Relaxed structures: Pm-3m YAg(100) on I41/a BaWO4(001)

5 cells of YAg(100) on 2 of BaWO4(001), with [02-1] along [110]; the film is strained by −1.7% and −1.7% in the plane and +2.0% along its normal. The learned potential PET-MAD placed the film on the substrate, for up to three pairs of terminations. DFT then relaxed up to 6 Å on each side of the interface, with the rest of the substrate held and the rest of the film rigid, and the same atoms of each slab alone.

The interface (20 Ag, 12 Ba, 48 O, 12 W and 20 Y atoms), relaxed in r2SCAN+rVV10:
112
Lattice="5.609 5.609 0 -5.609 5.609 0 0 0 46.08" pbc="T T F"
O -1.224 2.014 6.978
O 1.208 3.602 6.977
O -1.224 7.623 6.978
O 1.208 9.211 6.977
Ba -2.804 5.607 7.898
Ba 2.805 5.607 7.898
W -0.004 2.802 7.982
W -0.004 8.411 7.982
O 0.81 1.493 8.917
O -0.814 4.106 8.928
O 0.81 7.102 8.917
O -0.814 9.715 8.928
O -3.533 4.098 10.052
O 2.076 4.098 10.052
O -2.076 7.116 10.053
O 3.533 7.116 10.053
Ba 0.001 0 11.04
W -2.804 2.803 11.041
Ba 0.001 5.609 11.04
W -2.804 8.412 11.041
O 1.509 2.088 12.039
O -1.509 3.521 12.039
O 1.509 7.697 12.039
O -1.509 9.13 12.039
O -4.1 4.892 13.179
O 1.509 4.892 13.179
O -1.509 6.326 13.179
O 4.1 6.326 13.179
Ba 0 2.804 14.179
W -2.804 5.609 14.179
W 2.804 5.609 14.179
Ba 0 8.414 14.179
O -2.088 4.314 15.179
O 3.521 4.314 15.179
O -3.521 6.904 15.179
O 2.088 6.904 15.179
O -0.717 1.295 16.319
O 0.717 4.314 16.319
O -0.717 6.904 16.319
O 0.717 9.923 16.319
W 0 0 17.319
Ba -2.804 2.804 17.319
Ba 2.804 2.804 17.319
W 0 5.609 17.319
O -1.295 4.892 18.319
O 4.314 4.892 18.319
O -4.314 6.326 18.319
O 1.295 6.326 18.319
O -1.295 2.088 19.459
O 1.295 3.521 19.459
O -1.295 7.697 19.459
O 1.295 9.13 19.459
W 0.056 2.689 20.443
W 0.059 8.296 20.449
Ba -2.663 5.505 20.453
Ba 2.957 5.525 20.512
O 0.787 1.27 21.222
O 0.781 6.883 21.245
O -0.77 3.731 21.665
O -0.766 9.337 21.7
O -3.498 3.899 22.437
O 2.162 3.965 22.478
O -1.776 6.86 22.661
O 3.665 6.693 22.894
W -2.222 8.48 23.295
W -2.454 2.797 23.404
Ba 0.354 5.484 23.432
Ba -5.217 5.632 23.435
O 2.056 2.299 24.64
O -1.033 3.391 24.573
O 1.999 7.608 24.783
O -1.147 9.227 24.807
Y 0.504 2.812 26.106
Y -2.762 3.763 26.16
Y -1.917 7.444 26.2
Y 1.658 6.37 26.556
Y -0.709 10.456 26.581
Ag -0.66 5.088 28.029
Ag -3.995 6.145 28.045
Ag -1.624 1.698 28.173
Ag 2.592 3.929 28.221
Ag 0.476 8.416 28.322
Y 0.476 2.813 30.019
Y -2.863 3.946 29.97
Y -1.79 7.289 29.985
Y 4.957 5.051 30.114
Y 1.602 6.187 30.106
Ag 2.721 3.936 31.926
Ag -0.644 5.057 31.926
Ag -4.009 6.179 31.926
Ag 3.843 7.301 31.926
Ag 0.478 8.423 31.926
Y 0.478 2.814 33.767
Y -2.888 3.936 33.767
Y 4.965 5.057 33.767
Y 1.6 6.179 33.767
Y -1.766 7.301 33.767
Ag 2.724 3.939 35.584
Ag -0.642 5.061 35.584
Ag -4.007 6.183 35.584
Ag 3.845 7.304 35.584
Ag 0.48 8.426 35.584
Y 0.478 2.812 37.439
Y -2.887 3.934 37.439
Y 4.965 5.056 37.439
Y 1.6 6.178 37.439
Y -1.766 7.3 37.439
Ag 2.722 3.937 39.203
Ag -0.643 5.059 39.203
Ag -4.008 6.181 39.203
Ag 3.844 7.303 39.203
Ag 0.479 8.425 39.203

The strained slab of Pm-3m YAg(100) alone (20 Ag and 20 Y atoms), relaxed in r2SCAN+rVV10:
40
Lattice="5.609 5.609 0 -5.609 5.609 0 0 0 25.92" pbc="T T F"
Y 0.514 2.857 6.499
Y -2.851 3.978 6.499
Y 5.001 5.1 6.499
Y 1.636 6.222 6.499
Y -1.73 7.344 6.499
Ag -1.73 1.735 8.242
Ag 2.757 3.978 8.242
Ag -0.608 5.1 8.242
Ag -3.973 6.222 8.242
Ag 0.514 8.466 8.242
Y 0.513 2.855 10.17
Y -2.852 3.977 10.17
Y 5.001 5.099 10.17
Y 1.635 6.221 10.17
Y -1.73 7.343 10.17
Ag -1.731 1.733 12.039
Ag 2.757 3.977 12.039
Ag -0.609 5.099 12.039
Ag -3.974 6.221 12.039
Ag 0.513 8.464 12.039
Y 0.513 2.855 13.88
Y -2.852 3.977 13.88
Y 5 5.099 13.88
Y 1.635 6.221 13.88
Y -1.731 7.342 13.88
Ag -1.728 1.737 15.697
Ag 2.759 3.98 15.697
Ag -0.607 5.102 15.697
Ag -3.972 6.224 15.697
Ag 0.515 8.467 15.697
Y 0.513 2.853 17.552
Y -2.852 3.975 17.552
Y 5.001 5.097 17.552
Y 1.635 6.219 17.552
Y -1.73 7.341 17.552
Ag -1.73 1.735 19.316
Ag 2.758 3.979 19.316
Ag -0.608 5.101 19.316
Ag -3.973 6.222 19.316
Ag 0.514 8.466 19.316

The interface (20 Ag, 12 Ba, 48 O, 12 W and 20 Y atoms), relaxed in r2SCAN+rVV10:
112
Lattice="5.609 5.609 0 -5.609 5.609 0 0 0 46.08" pbc="T T F"
O -1.224 2.014 6.801
O 1.208 3.602 6.801
O -1.224 7.623 6.801
O 1.208 9.211 6.801
Ba -2.804 5.607 7.721
Ba 2.805 5.607 7.721
W -0.004 2.802 7.806
W -0.004 8.411 7.806
O 0.81 1.493 8.74
O 0.81 7.102 8.74
O -0.814 4.106 8.751
O -0.814 9.715 8.751
O -3.533 4.098 9.875
O 2.076 4.098 9.875
O -2.076 7.116 9.877
O 3.533 7.116 9.877
Ba 0.001 0 10.863
W -2.804 2.803 10.865
Ba 0.001 5.609 10.863
W -2.804 8.412 10.865
O 1.509 2.088 11.862
O -1.509 3.521 11.862
O 1.509 7.697 11.862
O -1.509 9.13 11.862
O -4.1 4.892 13.002
O 1.509 4.892 13.002
O -1.509 6.326 13.002
O 4.1 6.326 13.002
Ba 0 2.804 14.002
W -2.804 5.609 14.002
W 2.804 5.609 14.002
Ba 0 8.414 14.002
O -2.088 4.314 15.002
O 3.521 4.314 15.002
O -3.521 6.904 15.002
O 2.088 6.904 15.002
O -0.717 1.295 16.143
O 0.717 4.314 16.143
O -0.717 6.904 16.143
O 0.717 9.923 16.143
W 0 0 17.142
Ba -2.804 2.804 17.142
Ba 2.804 2.804 17.142
W 0 5.609 17.142
O -1.295 4.892 18.142
O 4.314 4.892 18.142
O -4.314 6.326 18.142
O 1.295 6.326 18.142
O -1.295 2.088 19.283
O 1.295 3.521 19.283
O -1.295 7.697 19.283
O 1.295 9.13 19.283
W 0.001 2.803 20.282
Ba -2.806 5.611 20.265
Ba 2.806 5.606 20.265
W 0 8.415 20.282
O 0.723 1.517 21.289
O -0.733 4.087 21.282
O 0.734 7.131 21.282
O -0.722 9.702 21.289
O -3.536 4.147 22.391
O 2.009 4.102 22.368
O -2.006 7.116 22.366
O 3.538 7.071 22.388
W -2.802 2.804 23.33
W -2.802 8.414 23.314
Ba 0.001 5.61 23.428
Ba 0.002 0.001 23.461
O -1.579 9.177 24.348
O 1.585 2.041 24.351
O -1.514 3.469 24.354
O 1.521 7.747 24.357
Ag -1.126 2.086 26.471
Ag 3.385 4.768 26.458
Ag -3.368 6.445 26.459
Ag 1.127 9.137 26.471
Ag -0.009 5.608 26.753
Y 1.139 3.331 28.27
Y -2.28 4.49 28.345
Y 2.279 6.723 28.338
Y -1.138 7.888 28.273
Y 0.001 0.001 28.353
Ag 3.342 4.434 30.226
Ag 0.002 5.609 30.167
Ag -3.343 6.785 30.226
Ag -1.093 2.284 30.259
Ag 1.093 8.929 30.259
Y 0 -0.001 32.065
Y 1.122 3.365 32.065
Y -2.244 4.486 32.065
Y 2.244 6.73 32.065
Y -1.122 7.852 32.065
Ag -1.122 2.243 33.907
Ag 3.366 4.486 33.907
Ag 0 5.608 33.907
Ag -3.365 6.73 33.907
Ag 1.122 8.974 33.907
Y 1.123 3.365 35.736
Y -2.243 4.487 35.736
Y -5.608 5.608 35.736
Y 2.245 6.73 35.736
Y -1.121 7.852 35.736
Ag -1.121 2.246 37.615
Ag 3.366 4.489 37.615
Ag 0.001 5.611 37.615
Ag -3.365 6.733 37.615
Ag 1.122 8.977 37.615
Y 0.002 0.002 39.327
Y 1.124 3.367 39.327
Y -2.241 4.489 39.327
Y 2.246 6.733 39.327
Y -1.12 7.855 39.327

The strained slab of Pm-3m YAg(100) alone (20 Ag and 20 Y atoms), relaxed in r2SCAN+rVV10:
40
Lattice="5.609 5.609 0 -5.609 5.609 0 0 0 25.92" pbc="T T F"
Ag -1.131 2.229 6.519
Ag 3.352 4.495 6.519
Ag 0.016 5.615 6.519
Ag -3.369 6.729 6.517
Ag 1.133 8.958 6.519
Y 1.12 3.36 8.289
Y -2.241 4.486 8.286
Y 2.244 6.727 8.301
Y -1.123 7.851 8.287
Y 0.001 11.211 8.288
Ag -1.119 2.243 10.211
Ag 3.366 4.48 10.211
Ag -0.005 5.604 10.211
Ag -3.366 6.727 10.209
Ag 1.12 8.975 10.21
Y 1.121 3.362 12.05
Y -2.245 4.484 12.05
Y 2.242 6.727 12.05
Y -1.123 7.849 12.05
Y -0.001 11.214 12.05
Ag -1.123 2.24 13.891
Ag 3.364 4.484 13.891
Ag -0.001 5.605 13.891
Ag -3.367 6.727 13.891
Ag 1.121 8.971 13.891
Y 1.121 3.362 15.72
Y -2.244 4.484 15.72
Y 2.243 6.727 15.72
Y -1.122 7.849 15.72
Y 0 11.215 15.72
Ag -1.123 2.243 17.599
Ag 3.365 4.487 17.599
Ag -0.001 5.608 17.599
Ag -3.366 6.73 17.599
Ag 1.121 8.974 17.599
Y 1.123 3.365 19.312
Y -2.243 4.486 19.312
Y -5.608 5.608 19.312
Y 2.244 6.73 19.312
Y -1.121 7.852 19.312
